Relaxed structures: Pm-3m Ti3AlN(100) on F-43m BP(100)

5 cells of Ti3AlN(100) on 8 of BP(100), with [02-1] along [001]; the film is strained by −1.5% and −1.5% in the plane and +1.8% along its normal. The learned potential PET-MAD placed the film on the substrate, for up to three pairs of terminations. DFT then relaxed up to 6 Å on each side of the interface, with the rest of the substrate held and the rest of the film rigid, and the same atoms of each slab alone.

The interface (15 Al, 80 B, 15 N, 80 P and 45 Ti atoms), relaxed in r2SCAN+rVV10:
235
Lattice="6.4021 6.4021 0 -6.4021 6.4021 0 0 0 48" pbc="T T F"
B 3.195 3.197 7.237
B -0.006 6.398 7.237
B 6.396 6.398 7.237
B 3.195 9.599 7.237
P -0.001 1.741 7.512
P 0.002 4.653 7.515
P -3.202 4.942 7.512
P 3.2 4.942 7.512
P -3.199 7.854 7.515
P 3.203 7.854 7.515
P -0.001 8.143 7.512
P 0.002 11.055 7.515
B -1.598 1.602 8.711
B 1.6 1.599 8.708
B -4.799 4.803 8.711
B -1.601 4.8 8.708
B 1.603 4.803 8.711
B 4.801 4.8 8.708
B -1.598 8.004 8.711
B 1.6 8.001 8.708
P -1.596 3.201 9.854
P 1.599 3.201 9.852
P -4.797 6.402 9.854
P -1.602 6.402 9.852
P 1.605 6.402 9.854
P 4.8 6.402 9.852
P -1.596 9.603 9.854
P 1.599 9.603 9.852
B 0 0 10.978
B -3.201 3.201 10.978
B 0.001 3.202 10.979
B 3.201 3.201 10.978
B -3.2 6.403 10.979
B 0 6.402 10.978
B 3.202 6.403 10.979
B 0.001 9.604 10.979
P 0 1.601 12.109
P -3.201 4.802 12.109
P 0 4.802 12.109
P 3.201 4.802 12.109
P -3.201 8.003 12.109
P 0 8.003 12.109
P 3.201 8.003 12.109
P 0 11.204 12.109
B -1.601 1.601 13.241
B 1.6 1.601 13.241
B -4.802 4.802 13.241
B -1.6 4.802 13.241
B 1.601 4.802 13.241
B 4.802 4.802 13.241
B -1.601 8.003 13.241
B 1.601 8.003 13.241
P -1.601 3.201 14.372
P 1.6 3.201 14.372
P -4.802 6.402 14.372
P -1.601 6.402 14.372
P 1.6 6.402 14.372
P 4.802 6.402 14.372
P -1.601 9.603 14.372
P 1.601 9.603 14.372
B 0 0 15.504
B -3.201 3.201 15.504
B 0 3.201 15.504
B 3.201 3.201 15.504
B -3.201 6.402 15.504
B 0 6.402 15.504
B 3.201 6.402 15.504
B 0 9.603 15.504
P 0 1.601 16.636
P -3.201 4.802 16.636
P 0 4.802 16.636
P 3.201 4.802 16.636
P -3.201 8.003 16.636
P 0 8.003 16.636
P 3.201 8.003 16.636
P 0 11.204 16.636
B -1.601 1.601 17.768
B 1.601 1.601 17.768
B -4.802 4.802 17.768
B -1.6 4.802 17.768
B 1.601 4.802 17.768
B 4.802 4.802 17.768
B -1.601 8.003 17.768
B 1.601 8.003 17.768
P -1.601 3.201 18.899
P 1.6 3.201 18.899
P -4.802 6.402 18.899
P -1.601 6.402 18.899
P 1.6 6.402 18.899
P 4.802 6.402 18.899
P -1.601 9.603 18.899
P 1.601 9.603 18.899
B 0 0 20.031
B -3.201 3.201 20.031
B 0 3.201 20.031
B 3.201 3.201 20.031
B -3.201 6.402 20.031
B 0 6.402 20.031
B 3.201 6.402 20.031
B 0 9.603 20.031
P 0 1.601 21.163
P -3.201 4.802 21.163
P 0 4.802 21.163
P 3.201 4.802 21.163
P -3.201 8.003 21.163
P 0 8.003 21.163
P 3.201 8.003 21.163
P 0 11.204 21.163
B -1.601 1.601 22.295
B 1.6 1.601 22.295
B -4.802 4.802 22.295
B -1.6 4.802 22.295
B 1.601 4.802 22.295
B 4.802 4.802 22.295
B -1.601 8.003 22.295
B 1.601 8.003 22.295
P -1.594 3.194 23.443
P 1.616 3.196 23.409
P -4.807 6.405 23.416
P -1.611 6.405 23.444
P 1.585 6.407 23.409
P 4.795 6.409 23.443
P -1.59 9.6 23.444
P 1.606 9.6 23.416
B 0.049 3.193 24.546
B 3.152 6.41 24.546
B 3.192 3.196 24.563
B -6.38 6.415 24.565
B -3.239 6.402 24.57
B 0.009 6.407 24.562
B 0.038 9.603 24.569
B 3.179 9.589 24.565
P 0.048 1.617 25.707
P -3.237 4.789 25.689
P 0.041 4.786 25.666
P 3.159 4.817 25.666
P -3.234 8.002 25.714
P 0.032 8.003 25.714
P 3.152 7.985 25.708
P 0.036 11.216 25.689
B -1.601 1.601 26.72
B -1.584 4.765 26.688
B 4.785 4.838 26.688
B -1.601 8.003 26.765
B -4.802 4.801 26.94
B 1.6 4.801 26.899
B 1.618 1.623 26.979
B 1.582 7.98 26.979
P -1.777 3.17 27.835
P -1.451 6.354 27.792
P 4.977 6.432 27.835
P -1.751 9.652 27.792
P 1.533 3.281 28.135
P 1.667 6.322 28.135
P -4.666 6.391 28.122
P 1.464 9.613 28.122
B -0.306 3.201 29.011
B 3.506 6.401 29.011
B -2.75 6.106 29.069
B -0.451 9.899 29.068
Ti 3.654 4.026 29.931
Ti -0.455 5.577 29.932
Ti -3.034 3.993 30.037
Ti -0.168 12.012 30.036
Ti -1.601 1.6 30.204
Ti -1.601 8.003 30.16
N -0.865 3.63 30.38
N 4.065 5.973 30.38
Ti -4.104 6.718 30.533
N 0.251 7.382 30.523
N -3.453 8.623 30.523
Ti 0.903 9.286 30.533
N -4.802 4.802 30.648
Ti 1.125 2.958 30.658
Ti 2.074 6.644 30.658
Ti -1.064 3.645 32.445
Ti 4.264 5.956 32.445
Al 0.283 0.985 32.455
Al 2.916 8.616 32.455
Ti -4.801 4.8 32.604
Al 1.6 4.801 32.591
Al -2.277 6.076 32.586
Ti 0.069 7.323 32.567
Ti -3.271 8.681 32.567
Al -0.926 9.927 32.586
Ti -1.6 1.599 34.526
Ti 0.965 2.92 34.468
Ti 2.235 6.68 34.469
N -0.965 3.511 34.593
Ti -2.899 4.112 34.604
Ti 3.587 4.16 34.606
Ti -0.387 5.441 34.606
N 4.164 6.091 34.593
Ti -4.166 6.733 34.585
N 0.328 7.349 34.635
N -3.531 8.655 34.635
Ti 0.966 9.27 34.585
Ti -0.303 11.89 34.603
Ti -1.601 8.002 34.686
N 1.6 11.203 34.666
Al 0.318 0.96 36.684
Ti -0.96 3.518 36.709
Al 1.598 4.802 36.684
Al -2.243 6.082 36.684
Ti 4.162 6.079 36.709
Ti 0.321 7.359 36.709
Ti -3.521 8.64 36.709
Al 2.879 8.643 36.684
Al -0.963 9.923 36.684
Ti 1.601 11.201 36.709
Ti 0.954 2.879 38.785
N -0.965 3.521 38.787
Ti -2.888 4.159 38.785
Ti 3.519 4.16 38.783
Ti -0.322 5.44 38.783
N 4.156 6.082 38.787
Ti -4.163 6.721 38.783
Ti 2.234 6.72 38.785
N 0.315 7.362 38.787
Ti -1.607 8 38.785
Ti 4.8 8.001 38.783
N -3.526 8.643 38.787
Ti 0.958 9.281 38.783
N 1.595 11.204 38.787
Ti -0.327 11.842 38.785
Al 0.318 0.959 40.778
Ti -0.964 3.518 40.827
Al 1.599 4.801 40.778
Al -2.243 6.081 40.778
Ti 4.158 6.079 40.827
Ti 0.316 7.359 40.827
Ti -3.525 8.639 40.827
Al 2.879 8.642 40.778
Al -0.962 9.922 40.778
Ti 1.597 11.2 40.827

The strained slab of Pm-3m Ti3AlN(100) alone (15 Al, 15 N and 45 Ti atoms), relaxed in r2SCAN+rVV10:
75
Lattice="6.4021 6.4021 0 -6.4021 6.4021 0 0 0 24" pbc="T T F"
N -0.963 3.515 6.714
N 4.158 6.076 6.714
N 0.317 7.357 6.715
N -3.524 8.637 6.715
N 1.597 11.198 6.714
Ti 0.957 2.876 7.031
Ti -2.884 4.157 7.031
Ti 3.518 4.156 7.031
Ti -0.323 5.436 7.031
Ti -4.165 6.717 7.031
Ti 2.238 6.717 7.031
Ti -1.603 7.998 7.031
Ti 4.798 7.997 7.03
Ti 0.957 9.278 7.03
Ti -0.323 11.839 7.031
Al 0.317 0.955 8.934
Al 1.597 4.796 8.934
Al -2.244 6.077 8.934
Al 2.877 8.638 8.934
Al -0.964 9.918 8.934
Ti -0.964 3.516 8.953
Ti 4.159 6.078 8.953
Ti 0.317 7.358 8.953
Ti -3.524 8.638 8.953
Ti 1.598 11.199 8.953
Ti 0.957 2.876 11.042
N -0.964 3.516 11.044
Ti -2.884 4.156 11.042
Ti 3.519 4.156 11.042
Ti -0.323 5.436 11.042
N 4.157 6.077 11.043
Ti -4.163 6.717 11.042
Ti 2.238 6.717 11.042
N 0.316 7.357 11.043
Ti -1.604 7.998 11.042
Ti 4.8 7.997 11.042
N -3.525 8.638 11.043
Ti 0.958 9.278 11.042
N 1.597 11.199 11.043
Ti -0.323 11.839 11.042
Al 0.316 0.956 13.117
Ti -0.961 3.514 13.142
Al 1.597 4.797 13.117
Al -2.245 6.078 13.117
Ti 4.16 6.075 13.142
Ti 0.319 7.355 13.142
Ti -3.522 8.636 13.142
Al 2.877 8.639 13.117
Al -0.964 9.919 13.117
Ti 1.6 11.196 13.142
Ti 0.952 2.874 15.218
N -0.967 3.517 15.22
Ti -2.889 4.155 15.218
Ti 3.518 4.155 15.217
Ti -0.324 5.436 15.217
N 4.155 6.078 15.22
Ti -4.165 6.716 15.217
Ti 2.232 6.716 15.218
N 0.313 7.358 15.22
Ti -1.609 7.996 15.218
Ti 4.798 7.997 15.217
N -3.528 8.638 15.22
Ti 0.957 9.277 15.217
N 1.594 11.199 15.22
Ti -0.329 11.837 15.218
Al 0.317 0.955 17.211
Al 1.597 4.796 17.211
Al -2.244 6.077 17.211
Al 2.877 8.638 17.211
Al -0.964 9.918 17.211
Ti -0.966 3.514 17.26
Ti 4.156 6.074 17.26
Ti 0.315 7.355 17.26
Ti -3.526 8.635 17.26
Ti 1.595 11.196 17.26

The strained slab of Pm-3m Ti3AlN(100) alone (15 Al, 15 N and 45 Ti atoms), relaxed in r2SCAN+rVV10:
75
Lattice="6.4021 6.4021 0 -6.4021 6.4021 0 0 0 24" pbc="T T F"
Ti -0.732 1.033 6.721
Al 1.829 2.313 6.729
Al -2.012 3.594 6.729
Ti 0.549 4.874 6.72
Ti -3.292 6.155 6.72
Al 3.11 6.155 6.729
Al -0.731 7.435 6.729
Ti 1.829 8.716 6.72
Ti -2.012 9.996 6.72
Al 0.549 11.276 6.729
N -0.732 1.033 8.749
N 0.549 4.874 8.749
N -3.292 6.154 8.749
N 1.829 8.715 8.749
N -2.012 9.996 8.749
Ti -0.091 2.954 8.787
Ti -3.933 4.234 8.787
Ti 2.47 4.234 8.786
Ti -1.372 5.515 8.787
Ti 5.031 5.514 8.786
Ti -5.213 6.795 8.786
Ti 1.189 6.795 8.786
Ti -2.652 8.075 8.786
Ti 3.75 8.075 8.787
Ti -0.091 9.356 8.786
Ti -0.731 1.032 10.842
Al 1.829 2.313 10.842
Al -2.012 3.594 10.842
Ti 0.549 4.874 10.842
Ti -3.292 6.155 10.842
Al 3.11 6.154 10.842
Al -0.732 7.435 10.842
Ti 1.829 8.715 10.842
Ti -2.012 9.996 10.842
Al 0.549 11.276 10.842
N -0.731 1.033 12.932
Ti -0.09 2.954 12.943
Ti -3.931 4.234 12.943
Ti 2.469 4.234 12.944
N 0.549 4.874 12.932
Ti -1.372 5.515 12.944
Ti 5.032 5.515 12.943
N -3.292 6.154 12.932
Ti -5.213 6.795 12.944
Ti 1.19 6.795 12.943
Ti -2.651 8.075 12.943
Ti 3.749 8.075 12.944
N 1.83 8.715 12.932
Ti -0.092 9.356 12.944
N -2.012 9.996 12.932
Ti -0.728 1.036 15.024
Al 1.833 2.317 15.029
Al -2.009 3.597 15.029
Ti 0.553 4.877 15.024
Ti -3.289 6.157 15.024
Al 3.113 6.158 15.029
Al -0.728 7.438 15.029
Ti 1.833 8.718 15.024
Ti -2.008 9.998 15.024
Al 0.552 11.28 15.029
Ti -0.091 2.954 16.921
Ti -3.932 4.234 16.921
Ti 2.473 4.237 16.923
Ti -1.368 5.518 16.923
Ti 5.031 5.515 16.921
Ti -5.209 6.798 16.923
Ti 1.19 6.795 16.921
Ti -2.651 8.075 16.921
Ti 3.754 8.079 16.923
Ti -0.087 9.359 16.923
N -0.728 1.032 17.262
N 0.552 4.874 17.262
N -3.289 6.154 17.262
N 1.833 8.715 17.262
N -2.008 9.995 17.262

The interface (15 Al, 80 B, 15 N, 80 P and 45 Ti atoms), relaxed in r2SCAN+rVV10:
235
Lattice="6.4021 6.4021 0 -6.4021 6.4021 0 0 0 50.4" pbc="T T F"
P 0.001 4.794 7.665
P -3.2 7.995 7.665
P 3.202 7.995 7.665
P 0.001 11.196 7.665
B -1.128 4.801 9.135
B 1.129 4.803 9.138
B -4.329 8.002 9.135
B -2.072 8.004 9.138
B 2.073 8.002 9.135
B 4.33 8.004 9.138
B -1.128 11.203 9.135
B 1.129 11.205 9.138
P -1.6 3.201 10.115
P 1.602 3.201 10.113
P -4.801 6.402 10.115
P -1.599 6.402 10.113
P 1.602 6.402 10.115
P 4.803 6.402 10.113
P -1.599 9.603 10.115
P 1.602 9.603 10.113
B 0.001 0.044 11.268
B -3.2 3.245 11.268
B 0.001 3.156 11.27
B 3.202 3.245 11.268
B -3.2 6.357 11.27
B 0.001 6.446 11.268
B 3.202 6.357 11.27
B 0.001 9.558 11.27
P 0 1.599 12.42
P -3.201 4.801 12.42
P 0.001 4.801 12.381
P 3.201 4.801 12.42
P -3.2 8.002 12.381
P 0 8.002 12.42
P 3.202 8.002 12.381
P 0.001 11.203 12.381
B -1.601 1.601 13.532
B 1.6 1.601 13.532
B -4.802 4.802 13.532
B -1.6 4.802 13.532
B 1.601 4.802 13.532
B 4.802 4.802 13.532
B -1.601 8.003 13.532
B 1.601 8.003 13.532
P -1.601 3.201 14.664
P 1.6 3.201 14.664
P -4.802 6.402 14.664
P -1.601 6.402 14.664
P 1.6 6.402 14.664
P 4.802 6.402 14.664
P -1.601 9.603 14.664
P 1.601 9.603 14.664
B 0 0 15.795
B -3.201 3.201 15.795
B 0 3.201 15.795
B 3.201 3.201 15.795
B -3.201 6.402 15.795
B 0 6.402 15.795
B 3.201 6.402 15.795
B 0 9.603 15.795
P 0 1.601 16.927
P -3.201 4.802 16.927
P 0 4.802 16.927
P 3.201 4.802 16.927
P -3.201 8.003 16.927
P 0 8.003 16.927
P 3.201 8.003 16.927
P 0 11.204 16.927
B -1.601 1.601 18.059
B 1.601 1.601 18.059
B -4.802 4.802 18.059
B -1.6 4.802 18.059
B 1.601 4.802 18.059
B 4.802 4.802 18.059
B -1.601 8.003 18.059
B 1.601 8.003 18.059
P -1.601 3.201 19.19
P 1.6 3.201 19.19
P -4.802 6.402 19.19
P -1.601 6.402 19.19
P 1.6 6.402 19.19
P 4.802 6.402 19.19
P -1.601 9.603 19.19
P 1.601 9.603 19.19
B 0 0 20.322
B -3.201 3.201 20.322
B 0 3.201 20.322
B 3.201 3.201 20.322
B -3.201 6.402 20.322
B 0 6.402 20.322
B 3.201 6.402 20.322
B 0 9.603 20.322
P 0 1.601 21.454
P -3.201 4.802 21.454
P 0 4.802 21.454
P 3.201 4.802 21.454
P -3.201 8.003 21.454
P 0 8.003 21.454
P 3.201 8.003 21.454
P 0 11.204 21.454
B -1.601 1.601 22.586
B 1.6 1.601 22.586
B -4.802 4.802 22.586
B -1.6 4.802 22.586
B 1.601 4.802 22.586
B 4.802 4.802 22.586
B -1.601 8.003 22.586
B 1.601 8.003 22.586
P -1.601 3.201 23.717
P 1.6 3.201 23.717
P -4.802 6.402 23.717
P -1.601 6.402 23.717
P 1.6 6.402 23.717
P 4.802 6.402 23.717
P -1.601 9.603 23.717
P 1.601 9.603 23.717
B -3.206 3.221 24.841
B 0 3.223 24.847
B -0.006 6.368 24.845
B 3.203 6.366 24.84
B 0 9.617 24.847
B 3.203 3.209 24.852
B -3.201 6.387 24.858
B 0.006 12.79 24.852
P 0.015 1.614 25.917
P -3.198 8.002 25.944
P -0.011 7.983 25.899
P 3.206 7.99 25.881
P -3.208 4.803 26.055
P -0.012 4.792 26.069
P 3.196 4.776 26.055
P 0.004 11.203 26.05
B 1.601 7.98 26.934
B -1.602 1.612 26.96
B 1.603 1.628 27.035
B -1.584 7.999 27.026
B -4.801 4.811 27.244
B -1.596 11.179 27.221
B -1.626 4.789 27.257
B 1.592 4.765 27.251
P 4.777 6.487 28.199
P 1.632 9.457 28.187
P -1.645 3.079 28.279
P -4.816 6.547 28.292
P -1.651 6.482 28.324
P 1.61 6.453 28.255
P -1.548 9.488 28.287
P 1.607 3.094 28.358
B 0.001 7.173 28.966
B 3.205 7.164 29.05
B -0.07 0.699 29.135
B -0.064 2.511 29.22
B 3.166 8.834 29.19
B 0.084 8.874 29.219
B -3.232 7.119 29.364
B -3.142 9.046 29.356
P -0.732 1.396 30.837
P 3.756 3.908 30.869
P 1.078 9.112 30.94
P -3.66 6.258 31.06
Ti 3.306 8.41 31.585
Ti 4.561 5.933 32.133
Ti -3.116 8.333 32.17
Ti -0.5 3.131 32.437
N 2.642 6.585 32.364
Ti -0.761 9.729 32.374
Ti 1.984 10.763 32.422
N -2.435 3.707 32.473
Ti 2.078 4.607 32.492
Ti -5.521 7.001 32.481
Ti 0.769 7.282 32.532
N -1.224 7.696 32.52
N 1.452 2.642 32.583
Ti -1.829 5.752 32.605
N 0.033 11.571 32.609
Ti 2.812 6.494 34.529
Al -1.126 1.308 34.609
Ti 1.503 2.486 34.625
Ti -2.548 3.769 34.564
Al 3.913 3.936 34.596
Al 0.115 5.156 34.56
Al -3.731 6.373 34.614
Ti -1.325 7.884 34.601
Al 1.322 8.998 34.641
Ti 0.035 11.551 34.63
Ti -0.543 3.213 36.612
Ti 2.005 4.513 36.613
Ti -1.815 5.781 36.574
Ti 0.734 7.098 36.586
Ti 3.316 8.337 36.617
N 1.373 2.593 36.721
N -2.454 3.86 36.693
Ti -4.392 4.467 36.664
Ti 4.572 5.814 36.68
N 2.639 6.432 36.673
Ti -5.644 7.054 36.679
N -1.188 7.704 36.704
Ti -3.113 8.341 36.702
Ti -0.599 9.647 36.689
N 0.09 11.546 36.724
Al -1.193 1.304 38.76
Ti 1.371 2.581 38.786
Ti -2.47 3.861 38.786
Al 0.088 5.145 38.76
Al -3.753 6.425 38.76
Ti 2.652 6.422 38.786
Ti -1.189 7.703 38.786
Al 1.368 8.986 38.76
Al -2.473 10.267 38.76
Ti 0.091 11.544 38.786
N 1.366 2.584 40.864
Ti -0.557 3.222 40.861
N -2.476 3.864 40.864
Ti -4.398 4.502 40.861
Ti 2.009 4.503 40.86
Ti -1.832 5.783 40.86
Ti 4.565 5.783 40.861
N 2.646 6.425 40.864
Ti -5.674 7.064 40.86
Ti 0.724 7.063 40.861
N -1.195 7.705 40.864
Ti -3.117 8.344 40.861
Ti 3.289 8.344 40.86
Ti -0.552 9.624 40.86
N 0.085 11.547 40.864
Al -1.192 1.303 42.855
Ti 1.367 2.581 42.904
Ti -2.474 3.861 42.904
Al 0.088 5.144 42.855
Al -3.753 6.424 42.855
Ti 2.647 6.422 42.904
Ti -1.194 7.702 42.904
Al 1.369 8.985 42.855
Al -2.473 10.265 42.855
Ti 0.087 11.544 42.904
